Relaxed point defects in MgGa2SnN4 (I-42m)

Each is one defect in a periodic cell, named by the atoms that it adds and removes. Nearby atoms may have rearranged, and its site needn't be the most stable one. Unless it was free, the lattice is the bulk crystal's, which may come from another functional.

One interstitial Sn atom (Ga20Mg10N40Sn11, charge +4), loosely relaxed in r2SCAN:
81
Lattice="-9.285 4.6425 0 -4.6425 -9.285 0 4.6425 0 9.3326" pbc="T T T"
Sn -6.983 -6.935 0.046
Mg -4.691 -4.642 0.047
Sn -11.697 -2.367 0.037
Sn -6.926 2.408 0.03
Mg -4.679 -9.243 0.06
Mg -9.285 -4.631 0.064
Sn -6.93 -2.362 0.087
Sn -2.398 -2.253 0.082
Mg -4.635 0.031 0.061
Sn -9.322 0.02 0.33
N -3.521 -8.117 1.318
N -10.462 -5.757 1.303
N -5.827 -5.78 1.296
N -8.148 -3.467 1.299
N -3.513 -3.493 1.265
N -5.81 -1.134 1.283
N -1.166 -1.142 1.274
N -8.097 1.242 1.347
N -3.499 1.188 1.293
N -10.528 -1.206 1.361
Ga -2.308 0.049 2.348
Ga -4.685 -6.94 2.383
Ga -11.63 -4.619 2.393
Ga -6.973 -4.639 2.39
Ga -2.429 -4.6 2.442
Ga -9.273 -2.381 2.447
Ga -4.664 -2.339 2.361
Ga -0.056 -2.22 2.444
Ga -6.934 -0.012 2.412
Ga -4.635 2.38 2.352
N -1.192 -3.459 3.438
N -3.451 -1.183 3.397
N -8.143 -1.133 3.45
N -5.841 1.228 3.423
N -8.144 -5.782 3.477
N -3.516 -5.802 3.478
N -10.483 -3.461 3.48
N -5.823 -3.452 3.467
N 1.151 -1.136 3.482
N -1.191 1.18 3.473
Sn -4.633 0.02 4.484
Mg -6.975 -6.935 4.7
Mg -2.349 -6.945 4.718
Sn -9.304 -4.611 4.7
Sn -4.685 -4.648 4.698
Sn -0.054 -4.634 4.685
Mg -6.988 -2.309 4.699
Mg -2.338 -2.304 4.71
Sn 0.004 0.049 4.701
Mg -6.985 2.345 4.714
N -1.181 -5.791 5.946
N -3.484 -3.489 5.936
N 1.116 -3.456 5.929
N -1.162 -1.151 5.939
N -5.789 -1.12 5.947
N -5.85 3.525 5.949
N -3.507 -8.089 5.963
N -5.836 -5.79 5.965
N -8.143 -3.454 5.952
N -3.522 1.157 5.96
Ga -0.067 -6.984 7.026
Ga -4.62 -6.899 7.037
Ga -6.989 -4.622 7.015
Ga -2.325 -4.648 7.04
Ga -4.702 -2.529 7.012
Ga -0.021 -2.304 7.041
Ga -7.215 -0.049 7
Ga 2.278 0.048 7.049
Ga -2.11 0.079 7.017
Ga -4.628 2.563 7.016
Mg -4.663 0.018 7.067
N -1.195 -8.117 8.139
N -3.493 -5.758 8.139
N 1.088 -5.824 8.149
N -1.183 -3.458 8.115
N 1.135 -1.148 8.119
N -5.845 -3.502 8.163
N -3.53 -1.11 8.213
N -5.806 1.146 8.197
N -1.129 1.219 8.161
N -3.489 3.546 8.16

One interstitial Sn atom (Ga20Mg10N40Sn11, charge +2), relaxed in r2SCAN:
81
Lattice="-9.285 4.6425 0 -4.6425 -9.285 0 4.6425 0 9.3326" pbc="T T T"
Sn -7.002 -7.02 0.036
Mg -9.299 -4.673 0.047
Sn -2.269 -2.273 0.037
Sn -6.953 2.322 0.042
Sn -11.548 -2.379 0.074
Sn -7.005 -2.292 0.078
Mg -9.254 0.006 0.063
Mg -4.651 0.01 0.057
Mg -9.251 4.631 0.055
Sn -4.628 -4.671 0.327
N -3.465 -8.148 1.297
N -10.435 -5.812 1.293
N -8.132 -3.521 1.269
N -10.419 -1.162 1.288
N -5.784 -1.162 1.278
N -1.136 -1.133 1.289
N -3.491 1.136 1.301
N -8.112 1.163 1.291
N -5.876 -5.888 1.399
N -3.416 -3.4 1.39
Ga -6.927 0.021 2.348
Ga -9.254 2.356 2.348
Ga -4.596 -7.046 2.438
Ga -11.584 -4.669 2.389
Ga -2.266 -4.674 2.41
Ga -7.041 -4.63 2.44
Ga -9.281 -2.366 2.362
Ga -4.668 -2.246 2.446
Ga -2.311 0 2.379
Ga -4.648 2.31 2.373
N -5.811 -3.482 3.445
N -1.162 -3.436 3.424
N -8.063 -1.212 3.394
N -8.132 -5.839 3.474
N -3.46 -5.81 3.46
N -10.438 -3.485 3.472
N -3.454 -1.153 3.478
N -1.159 1.148 3.478
N -5.804 1.158 3.471
N -8.108 3.468 3.477
Sn -9.244 -0.007 4.491
Mg -2.311 -6.978 4.706
Sn -9.297 -4.686 4.696
Sn -4.665 -4.662 4.677
Mg -6.952 -2.328 4.711
Mg -2.315 -2.322 4.708
Sn -4.603 0.025 4.697
Sn 0.015 0.002 4.696
Mg -6.953 2.314 4.706
Mg -2.315 2.309 4.708
N -5.789 -5.83 5.938
N -1.117 -5.792 5.946
N -8.083 -3.538 5.919
N -3.503 -3.48 5.919
N -5.761 -1.178 5.924
N -1.184 -1.134 5.94
N -3.466 -8.128 5.95
N 1.147 -3.508 5.965
N -3.472 1.178 5.963
N -5.812 3.462 5.964
Ga -4.678 -7.018 7.026
Ga -6.924 -4.677 7.035
Ga -2.543 -4.705 7.005
Ga -9.287 -2.554 7.007
Ga -4.634 -2.328 7.038
Ga 0.027 -2.108 7.023
Ga -6.729 0.034 7.021
Ga -2.342 0.016 7.05
Ga 2.326 -0.007 7.022
Ga -4.593 2.359 7.039
Mg 0.007 -4.653 7.08
N -3.533 -5.859 8.143
N -5.779 -3.496 8.116
N -8.095 -1.181 8.128
N -3.486 -1.168 8.127
N -1.168 1.135 8.138
N -3.455 3.503 8.136
N -1.165 -8.175 8.153
N -1.158 -3.501 8.16
N 1.182 -1.116 8.159
N -5.736 1.195 8.159

One interstitial Sn atom (Ga20Mg10N40Sn11, charge +3, atomic moments summing to 0.7 μB), relaxed in r2SCAN:
81
Lattice="-9.285 4.6425 0 -4.6425 -9.285 0 4.6425 0 9.3326" pbc="T T T"
Sn -6.984 -6.935 0.045
Mg -4.689 -4.643 0.048
Sn -11.686 -2.359 0.038
Sn -6.936 2.402 0.035
Mg -4.68 -9.245 0.058
Mg -9.285 -4.628 0.061
Sn -6.935 -2.354 0.082
Sn -2.395 -2.258 0.08
Mg -4.639 0.032 0.064
Sn -9.315 0.014 0.33
N -3.522 -8.12 1.31
N -10.458 -5.753 1.296
N -5.825 -5.781 1.296
N -8.144 -3.472 1.299
N -3.516 -3.493 1.268
N -5.809 -1.134 1.287
N -1.17 -1.137 1.276
N -3.499 1.19 1.293
N -10.539 -1.215 1.383
N -8.09 1.256 1.37
Ga -2.311 0.049 2.349
Ga -4.682 -6.944 2.379
Ga -11.629 -4.618 2.387
Ga -6.973 -4.64 2.391
Ga -2.427 -4.601 2.44
Ga -9.272 -2.378 2.443
Ga -4.666 -2.338 2.362
Ga -0.057 -2.221 2.444
Ga -6.938 -0.009 2.412
Ga -4.64 2.382 2.351
N -1.196 -3.456 3.444
N -3.45 -1.183 3.396
N -5.84 1.231 3.424
N -8.142 -5.785 3.478
N -3.518 -5.804 3.477
N -10.48 -3.464 3.48
N -5.825 -3.454 3.469
N -8.139 -1.137 3.458
N 1.152 -1.132 3.481
N -1.191 1.184 3.474
Sn -4.633 0.02 4.486
Mg -6.98 -6.939 4.703
Mg -2.348 -6.946 4.713
Sn -4.685 -4.652 4.698
Sn -9.303 -4.611 4.699
Sn -0.054 -4.633 4.682
Mg -6.985 -2.308 4.704
Mg -2.339 -2.301 4.713
Sn 0.005 0.05 4.701
Mg -6.987 2.346 4.712
N -1.181 -5.795 5.943
N -3.48 -3.498 5.93
N 1.112 -3.455 5.926
N -1.156 -1.151 5.935
N -5.788 -1.121 5.947
N -5.855 3.532 5.946
N -3.505 -8.084 5.963
N -5.839 -5.793 5.964
N -8.141 -3.455 5.951
N -3.524 1.159 5.963
Ga -0.066 -6.985 7.026
Ga -4.623 -6.899 7.039
Ga -6.991 -4.622 7.017
Ga -2.321 -4.648 7.038
Ga -4.689 -2.526 7.015
Ga -0.021 -2.303 7.043
Ga -7.212 -0.041 7.005
Ga -2.114 0.071 7.023
Ga -4.639 2.559 7.02
Mg -4.663 0.016 7.075
Ga 2.273 0.047 7.051
N -1.197 -8.118 8.139
N -3.491 -5.756 8.139
N 1.084 -5.827 8.147
N -1.177 -3.463 8.117
N 1.13 -1.143 8.124
N -5.844 -3.505 8.159
N -3.509 -1.129 8.177
N -5.821 1.16 8.174
N -1.126 1.222 8.162
N -3.492 3.549 8.159

N in place of one Mg atom (Ga20Mg9N41Sn10, charge +1), loosely relaxed in r2SCAN:
80
Lattice="-9.285 4.6425 0 -4.6425 -9.285 0 4.6425 0 9.3326" pbc="T T T"
Sn -6.868 -7.093 0.039
Mg -4.682 0.031 0.009
Sn -7.082 2.402 0.038
Sn -2.331 -2.294 0.081
N -12.944 -3.683 0.808
N -10.446 -5.801 1.21
N -5.787 -5.829 1.221
N -8.115 -3.502 1.23
N -10.471 -1.19 1.221
N -3.52 -3.515 1.265
N -5.804 -1.16 1.251
N -3.475 1.122 1.264
N -8.173 1.169 1.264
N -1.282 -1.256 1.428
Ga -4.706 -7.034 2.282
Ga -11.667 -4.718 2.26
Ga -6.952 -4.66 2.315
Ga -2.344 -4.674 2.327
Ga -9.29 -2.337 2.297
Ga -6.971 0.005 2.324
Ga -4.643 2.312 2.31
Ga -4.644 -2.325 2.356
Ga -0.072 -2.345 2.378
Ga -2.349 -0.049 2.399
N -10.521 -3.498 3.334
N -3.491 -5.915 3.37
N -8.128 -5.812 3.4
N -5.793 -3.521 3.421
N -8.129 -1.177 3.4
N -5.816 1.183 3.411
N -8.151 3.489 3.419
N -1.196 -3.553 3.473
N -3.532 -1.158 3.507
N -1.163 1.157 3.451
Sn -4.624 -4.697 4.641
Sn -9.302 -4.627 4.598
Mg -6.918 -2.301 4.62
Mg -6.98 2.332 4.642
Mg -2.316 -6.998 4.668
Mg -6.969 -6.944 4.678
Mg -2.32 -2.33 4.688
Sn -9.277 -0.037 4.683
Sn 0.017 0.014 4.702
Sn -4.658 0.06 4.702
N -8.098 -3.468 5.821
N -1.138 -5.877 5.937
N -5.804 -5.813 5.945
N -3.456 -3.545 5.906
N 1.159 -3.462 5.9
N -5.801 -1.14 5.921
N -1.173 -1.129 5.937
N -5.806 3.508 5.88
N -3.434 -8.132 5.99
N -3.506 1.258 5.977
Ga -6.914 -4.544 6.945
Ga -4.633 -6.963 7.043
Ga -2.284 -4.685 7.014
Ga -9.165 -2.314 6.968
Ga -4.591 -2.311 6.964
Ga -0.001 -2.311 7.01
Ga 2.358 -0.068 7.035
Ga -2.343 0.043 7.021
Ga -6.941 0.053 6.999
Ga -4.716 2.401 7.033
N -3.376 -5.906 8.121
N -5.724 -3.48 8.052
N -1.15 -3.488 8.086
N -8.085 -1.124 8.061
N -3.478 -1.147 8.087
N 1.158 -1.141 8.122
N -5.806 1.222 8.12
N -1.247 1.252 8.126
N -0.753 -8.285 8.249
N -8.262 -5.385 8.238
N -9.083 -4.481 9.078
Sn -6.927 -2.328 9.246
Mg -4.587 -4.685 9.309
Mg 0.011 -4.651 9.323
Sn -2.315 -2.322 9.329
Mg -4.657 0.005 9.328

N in place of one Mg atom (Ga20Mg9N41Sn10, charge +3), loosely relaxed in r2SCAN:
80
Lattice="-9.285 4.6425 0 -4.6425 -9.285 0 4.6425 0 9.3326" pbc="T T T"
Sn -6.958 -2.326 0.001
Mg -9.324 -0.051 0
Mg -4.68 0.034 0.002
Sn -6.891 -6.995 0.059
Sn -7.036 2.349 0.061
N -3.751 -8.403 0.931
N -0.908 -0.897 0.96
N -10.443 -5.812 1.229
N -5.759 -5.775 1.237
N -8.126 -3.495 1.235
N -3.401 -3.403 1.237
N -10.534 -1.245 1.224
N -5.795 -1.157 1.242
N -8.16 1.123 1.243
N -3.472 1.163 1.236
Ga -4.713 -6.959 2.339
Ga -11.625 -4.744 2.317
Ga -2.327 -4.651 2.315
Ga -6.95 -4.615 2.328
Ga -9.309 -2.353 2.303
Ga -4.609 -2.287 2.327
Ga -6.96 -0.03 2.337
Ga -2.294 0.102 2.34
Ga -9.216 2.305 2.342
Ga -4.636 2.316 2.335
N -3.484 -5.852 3.388
N -8.111 -5.801 3.407
N -10.524 -3.506 3.358
N -5.761 -3.477 3.407
N -1.164 -3.463 3.382
N -8.155 -1.185 3.399
N -3.405 -1.122 3.393
N -5.802 1.159 3.413
N -8.144 3.48 3.438
N -1.138 1.181 3.463
Sn -9.311 -4.646 4.611
Mg -6.941 -2.315 4.624
Mg -2.325 -6.985 4.668
Mg -6.974 -6.937 4.699
Sn -4.643 -4.663 4.668
Mg -2.308 -2.319 4.67
Sn -9.291 -0.019 4.657
Sn -4.613 0.027 4.665
Sn 0.013 0.005 4.722
Mg -6.972 2.295 4.662
N -1.145 -5.871 5.935
N -8.129 -3.495 5.864
N -3.451 -3.525 5.903
N 1.146 -3.488 5.907
N -5.776 -1.168 5.888
N -1.18 -1.138 5.936
N -5.816 3.493 5.892
N -3.441 -8.122 5.985
N -5.831 -5.8 5.973
N -3.502 1.233 5.968
Ga -4.643 -6.959 7.043
Ga -2.285 -4.669 7.012
Ga -6.963 -4.56 6.983
Ga -9.186 -2.327 6.979
Ga -4.605 -2.332 6.977
Ga -0.024 -2.331 7.001
Ga 2.321 -0.081 7.011
Ga -6.953 -0.008 6.967
Ga -2.356 0.016 7.025
Ga -4.744 2.333 7.002
N -3.393 -5.88 8.108
N -5.773 -3.511 8.078
N -1.15 -3.493 8.096
N -8.115 -1.16 8.078
N -3.493 -1.17 8.094
N 1.13 -1.136 8.096
N -5.811 1.153 8.092
N -1.246 1.236 8.111
N -0.88 -8.395 8.39
N -3.761 3.756 8.391
Mg -4.599 -4.68 9.324
N -9.276 -4.636 9.323
Mg 0.049 -4.602 9.331
Sn -6.997 -2.388 9.262
Sn 2.354 -2.263 9.277

N in place of one Mg atom (Ga20Mg9N41Sn10, charge -1), loosely relaxed in r2SCAN:
80
Lattice="-9.285 4.6425 0 -4.6425 -9.285 0 4.6425 0 9.3326" pbc="T T T"
Sn -2.338 -2.266 0.032
Sn -6.999 2.394 0.076
N -8.626 4.308 0.356
N -12.665 -3.839 1.021
N -5.832 -5.826 1.201
N -8.123 -3.484 1.238
N -3.532 -3.508 1.225
N -10.483 -1.205 1.212
N -5.804 -1.154 1.242
N -3.493 1.148 1.242
N -10.36 -5.827 1.268
N -8.142 1.147 1.252
N -1.356 -1.275 1.447
Ga -4.697 -7.033 2.237
Ga -6.964 -4.659 2.316
Ga -2.34 -4.65 2.299
Ga -9.291 -2.328 2.319
Ga -4.641 -2.317 2.336
Ga -0.017 -2.289 2.308
Ga -6.965 0.006 2.333
Ga -4.607 2.298 2.343
Ga -11.525 -4.734 2.363
Ga -2.374 -0.006 2.354
N -3.494 -5.886 3.341
N -8.108 -5.806 3.433
N -10.441 -3.487 3.422
N -5.807 -3.496 3.41
N -1.177 -3.514 3.415
N -8.125 -1.166 3.408
N -5.815 1.179 3.434
N -1.175 1.163 3.408
N -8.115 3.471 3.44
N -3.545 -1.137 3.482
Sn -4.629 -4.682 4.615
Mg -6.942 -2.3 4.646
Mg -2.327 -2.317 4.634
Mg -6.956 -6.956 4.675
Mg -2.333 -6.981 4.655
Sn -9.263 -4.635 4.68
Sn -0.007 -4.644 4.655
Sn -0.01 0 4.653
Sn -4.659 0.052 4.72
Mg -6.965 2.329 4.686
N -3.517 -8.112 5.894
N -5.803 -5.791 5.894
N -1.181 -5.798 5.878
N -3.486 -3.494 5.868
N 1.151 -3.47 5.907
N -8.101 -3.44 5.881
N -5.82 -1.136 5.929
N -1.193 -1.145 5.901
N -5.804 3.498 5.912
N -3.495 1.237 5.967
Ga -4.663 -6.954 7.011
Ga -0.027 -6.968 6.981
Ga -2.339 -4.655 6.981
Ga -6.909 -4.563 6.962
Ga -4.617 -2.302 6.971
Ga -0.018 -2.306 6.991
Ga -6.965 0.038 7.013
Ga -2.321 0.043 7.02
Ga 2.319 0.026 7.003
Ga -4.647 2.436 7.079
N -1.197 -8.082 7.991
N -3.497 -5.796 8.083
N -5.747 -3.453 8.064
N -1.179 -3.481 8.069
N -8.141 -1.142 8.056
N -3.482 -1.141 8.083
N 1.133 -1.143 8.077
N -5.802 1.214 8.113
N -1.191 1.201 8.121
N -3.384 3.647 8.142
Sn -2.314 -7.027 9.284
Mg -0.024 -4.655 9.311
Mg -4.631 -4.644 9.326
Sn -6.998 -2.352 9.264
Sn -2.323 -2.315 9.325
Mg -4.66 0.005 9.33
Mg -0.019 0.018 9.327

N in place of one Mg atom (Ga20Mg9N41Sn10, charge -3), loosely relaxed in r2SCAN:
80
Lattice="-9.285 4.6425 0 -4.6425 -9.285 0 4.6425 0 9.3326" pbc="T T T"
Mg -9.333 -4.66 0.003
Sn -11.669 -2.37 0.012
Sn -7.282 2.491 0.024
N -9.573 3.432 0.364
N -10.539 -5.777 1.236
N -5.801 -5.775 1.227
N -8.142 -3.49 1.233
N -3.4 -3.469 1.165
N -10.432 -1.17 1.202
N -5.773 -1.18 1.228
N -3.474 -8.053 1.338
N -8.124 1.068 1.296
N -3.51 1.214 1.25
N -1.374 -1.266 1.679
Ga -4.639 -6.936 2.329
Ga -11.669 -4.608 2.334
Ga -6.965 -4.645 2.318
Ga -2.287 -4.632 2.288
Ga -9.308 -2.319 2.319
Ga -4.56 -2.33 2.267
Ga -6.943 -0.032 2.319
Ga -4.711 2.357 2.301
Ga -2.37 0.127 2.415
Ga -9.263 2.286 2.375
N -8.154 -5.789 3.413
N -3.444 -5.769 3.403
N -10.456 -3.458 3.438
N -5.769 -3.474 3.37
N -8.113 -1.19 3.418
N -3.508 -1.154 3.441
N -5.82 1.159 3.422
N -1.156 -3.538 3.465
N -1.18 1.269 3.479
N -8.124 3.488 3.458
Sn -4.589 -4.611 4.632
Mg -6.944 -2.343 4.612
Mg -2.293 -2.301 4.648
Mg -2.345 -6.955 4.675
Mg -6.988 -6.903 4.72
Sn -9.308 -4.627 4.674
Sn -9.283 -0.043 4.676
Sn -4.669 -0.02 4.669
Sn -0.026 0.027 4.658
Mg -6.983 2.313 4.665
N -3.521 -8.104 5.912
N -5.74 -5.752 5.856
N -1.178 -5.806 5.913
N 1.154 -3.499 5.906
N -8.118 -3.436 5.854
N -3.456 -3.448 5.909
N -5.826 -1.21 5.885
N -1.154 -1.154 5.926
N -3.486 1.123 5.862
N -5.848 3.483 5.876
Ga -6.934 -4.596 6.927
Ga -0.014 -6.994 7.007
Ga -4.696 -6.947 7.037
Ga -2.33 -4.65 7.008
Ga -4.64 -2.315 7.002
Ga 0.027 -2.309 7.02
Ga -6.978 -0.046 6.986
Ga -2.31 0.049 7.025
Ga 2.325 0.023 7.011
Ga -4.664 2.322 6.959
N -3.341 3.401 7.722
N -1.215 -8.07 7.998
N -5.796 1.076 7.992
N -3.501 -5.778 8.111
N -5.805 -3.467 8.081
N -1.153 -3.485 8.088
N -8.142 -1.181 8.075
N -3.475 -1.16 8.082
N 1.183 -1.149 8.111
N -1.229 1.22 8.157
Sn -2.278 -6.989 9.308
Mg 0.04 -4.626 9.321
Sn -2.321 -2.324 9.327
Sn 2.538 -2.222 9.295
Mg -4.645 0.001 9.313
Mg -0.014 0.042 9.326

N in place of one Mg atom (Ga20Mg9N41Sn10, charge +2, atomic moments summing to 0.8 μB), loosely relaxed in r2SCAN:
80
Lattice="-9.285 4.6425 0 -4.6425 -9.285 0 4.6425 0 9.3326" pbc="T T T"
Mg -9.306 -0.007 0.001
Mg -4.682 0.029 0.008
Sn -6.876 -7.056 0.057
Sn -2.327 -2.292 0.051
Sn -7.059 2.383 0.06
N -12.968 -3.702 0.811
N -10.434 -5.805 1.218
N -5.78 -5.805 1.229
N -8.12 -3.498 1.23
N -10.493 -1.207 1.227
N -3.495 -3.488 1.262
N -5.802 -1.158 1.251
N -1.199 -1.188 1.328
N -3.465 1.125 1.254
N -8.172 1.16 1.262
Ga -4.727 -6.993 2.318
Ga -11.639 -4.737 2.286
Ga -2.346 -4.665 2.33
Ga -6.956 -4.638 2.323
Ga -9.294 -2.343 2.3
Ga -6.968 -0.005 2.329
Ga -4.631 2.306 2.32
Ga -4.638 -2.315 2.352
Ga -0.048 -2.335 2.362
Ga -2.324 -0.026 2.373
N -10.521 -3.501 3.343
N -3.493 -5.897 3.382
N -8.12 -5.811 3.403
N -5.788 -3.507 3.422
N -1.192 -3.524 3.448
N -8.141 -1.179 3.4
N -5.81 1.175 3.409
N -8.15 3.489 3.419
N -3.493 -1.152 3.475
N -1.159 1.16 3.453
Sn -9.303 -4.636 4.601
Mg -6.927 -2.303 4.622
Mg -6.982 2.317 4.64
Mg -2.32 -6.997 4.67
Mg -6.973 -6.947 4.685
Sn -4.633 -4.683 4.654
Mg -2.319 -2.329 4.689
Sn -9.284 -0.027 4.672
Sn -4.645 0.045 4.687
Sn 0.012 0.007 4.707
N -8.107 -3.481 5.837
N -1.138 -5.877 5.935
N -3.455 -3.542 5.909
N 1.152 -3.468 5.901
N -5.793 -1.15 5.911
N -1.179 -1.13 5.939
N -5.812 3.5 5.878
N -3.437 -8.133 5.99
N -5.813 -5.815 5.956
N -3.509 1.249 5.976
Ga -6.921 -4.548 6.949
Ga -4.636 -6.967 7.045
Ga -2.282 -4.68 7.014
Ga -9.162 -2.306 6.96
Ga -4.591 -2.315 6.965
Ga -0.013 -2.318 7.005
Ga 2.329 -0.095 7.014
Ga -6.942 0.039 6.98
Ga -2.351 0.035 7.026
Ga -4.741 2.368 7.015
N -3.376 -5.904 8.116
N -5.736 -3.494 8.058
N -1.151 -3.489 8.089
N -3.487 -1.153 8.094
N -8.094 -1.129 8.064
N 1.147 -1.145 8.119
N -5.813 1.199 8.115
N -1.25 1.248 8.126
N -0.767 -8.313 8.296
N -3.663 3.864 8.287
N -9.065 -4.437 9.082
Sn -6.93 -2.326 9.235
Mg -4.585 -4.685 9.312
Mg 0.02 -4.634 9.327
Sn -2.313 -2.321 9.331

N in place of one Mg atom (Ga20Mg9N41Sn10, charge -2, atomic moments summing to 0.7 μB), loosely relaxed in r2SCAN:
80
Lattice="-9.285 4.6425 0 -4.6425 -9.285 0 4.6425 0 9.3326" pbc="T T T"
Mg -9.316 -4.65 0.001
Sn -11.673 -2.386 0.01
N -9.677 3.404 0.399
N -10.506 -5.78 1.24
N -5.802 -5.783 1.235
N -8.137 -3.483 1.236
N -3.431 -3.468 1.19
N -10.444 -1.171 1.203
N -5.786 -1.164 1.227
N -3.503 1.2 1.243
N -3.487 -8.093 1.323
N -8.135 1.124 1.271
N -1.301 -1.242 1.573
Ga -4.639 -6.955 2.321
Ga -11.65 -4.615 2.332
Ga -6.964 -4.642 2.32
Ga -2.297 -4.645 2.295
Ga -9.307 -2.316 2.318
Ga -4.594 -2.32 2.286
Ga -6.956 -0.01 2.313
Ga -4.688 2.354 2.308
Ga -2.383 0.105 2.401
Ga -9.241 2.274 2.434
N -8.143 -5.791 3.414
N -3.455 -5.778 3.401
N -10.45 -3.462 3.433
N -5.778 -3.468 3.382
N -8.118 -1.171 3.409
N -3.491 -1.156 3.43
N -5.816 1.161 3.415
N -1.166 -3.526 3.463
N -1.183 1.228 3.456
N -8.112 3.487 3.464
Sn -4.599 -4.617 4.634
Mg -6.949 -2.327 4.621
Mg -2.337 -6.955 4.668
Mg -6.978 -6.916 4.699
Sn -9.297 -4.625 4.672
Mg -2.307 -2.308 4.664
Sn -9.283 -0.04 4.684
Sn -4.66 -0.008 4.666
Sn -0.02 0.026 4.662
Mg -6.964 2.314 4.675
N -3.511 -8.102 5.905
N -5.749 -5.767 5.856
N -1.175 -5.809 5.916
N -3.465 -3.456 5.912
N 1.159 -3.492 5.911
N -8.112 -3.44 5.862
N -5.817 -1.189 5.889
N -1.163 -1.15 5.916
N -3.486 1.14 5.871
N -5.833 3.487 5.885
Ga -6.932 -4.606 6.935
Ga -4.677 -6.945 7.022
Ga -2.331 -4.651 7.007
Ga -9.292 -2.355 7.014
Ga -4.642 -2.314 7.004
Ga 0.003 -2.313 6.999
Ga -6.968 -0.036 6.996
Ga -2.315 0.045 7.016
Ga 2.336 0.035 7
Ga -4.645 2.348 6.972
N -3.364 3.443 7.806
N -1.197 -8.088 8.022
N -5.795 1.114 8.026
N -3.496 -5.783 8.107
N -5.8 -3.47 8.08
N -1.155 -3.482 8.088
N -8.134 -1.174 8.081
N -3.477 -1.15 8.082
N 1.155 -1.13 8.084
N -1.207 1.208 8.134
Sn -2.278 -6.987 9.308
Mg 0.022 -4.639 9.323
Sn -2.325 -2.32 9.326
Sn 2.403 -2.263 9.261
Mg -4.65 -0.001 9.319
Mg -0.018 0.043 9.325
Sn -2.521 2.457 9.326

N in place of one Ga atom (Ga19Mg10N41Sn10, charge +2), loosely relaxed in r2SCAN:
80
Lattice="-9.285 4.6425 0 -4.6425 -9.285 0 4.6425 0 9.3326" pbc="T T T"
Sn -6.903 -6.999 0.041
Mg -4.613 -4.662 0.014
Mg -9.291 -4.642 0.034
Sn -11.682 -2.285 0.019
Sn -6.939 -2.33 0.003
Mg -4.65 0.007 0.005
Mg -0.045 0.025 0.04
Sn -7.003 2.323 0.022
N -3.49 -3.487 1.237
N -10.442 -1.208 1.234
N -1.172 -1.166 1.245
N -3.497 1.198 1.249
N -10.527 -5.742 1.266
N -8.05 -3.548 1.258
N -5.79 -1.158 1.255
N -8.156 1.139 1.257
N -3.781 -7.884 1.461
N -5.521 -6.039 1.461
N -4.647 -6.964 2.335
Ga -2.354 -4.7 2.251
Ga -9.254 -2.362 2.33
Ga -0.054 -2.367 2.333
Ga -4.604 -2.29 2.333
Ga -6.968 -0.007 2.338
Ga -2.304 0.043 2.263
Ga -4.679 2.353 2.339
Ga -6.912 -4.663 2.414
Ga -11.664 -4.625 2.415
N -5.577 -7.836 3.215
N -3.723 -6.089 3.213
N -8.121 -5.805 3.424
N -1.245 -3.56 3.413
N -10.453 -3.484 3.417
N -5.754 -3.476 3.43
N -8.122 -1.186 3.414
N 1.1 -1.173 3.425
N -3.422 -1.092 3.419
N -5.816 1.175 3.417
Mg -2.358 -7.009 4.631
Sn 0.018 0.058 4.649
Mg -6.935 -6.92 4.653
Sn -4.681 -4.709 4.657
Sn -9.289 -4.644 4.676
Mg -6.949 -2.32 4.667
Mg -2.335 -2.33 4.661
Sn -9.302 -0.033 4.651
Sn -4.639 0.027 4.667
Mg -6.985 2.315 4.665
N -3.487 -8.104 5.932
N -1.213 -5.831 5.869
N -8.118 -3.482 5.902
N -3.496 -3.538 5.89
N 1.136 -3.494 5.887
N -5.793 -1.161 5.904
N -1.172 -1.122 5.869
N -3.451 1.191 5.891
N -5.819 3.478 5.903
N -5.805 -5.818 5.96
Ga -0.021 -6.973 6.966
Ga -2.316 -4.664 7.005
Ga -6.985 -4.638 7.027
Ga -4.662 -2.335 7.003
Ga -0.001 -2.321 6.98
Ga -6.969 0.001 6.975
Ga -2.325 0.012 7.001
Ga 2.314 -0.008 7.002
Ga -4.642 2.339 7
Ga -4.634 -6.966 7.06
N -1.154 -8.134 8.083
N -5.851 -3.48 8.147
N -1.147 -3.508 8.092
N -8.156 -1.155 8.059
N -3.473 -1.189 8.077
N 1.143 -1.157 8.085
N -5.8 1.151 8.075
N -1.179 1.168 8.119
N -3.513 3.518 8.131
N -3.438 -5.801 8.162
Sn 2.317 -2.328 9.309
Mg -4.641 -0.024 9.315
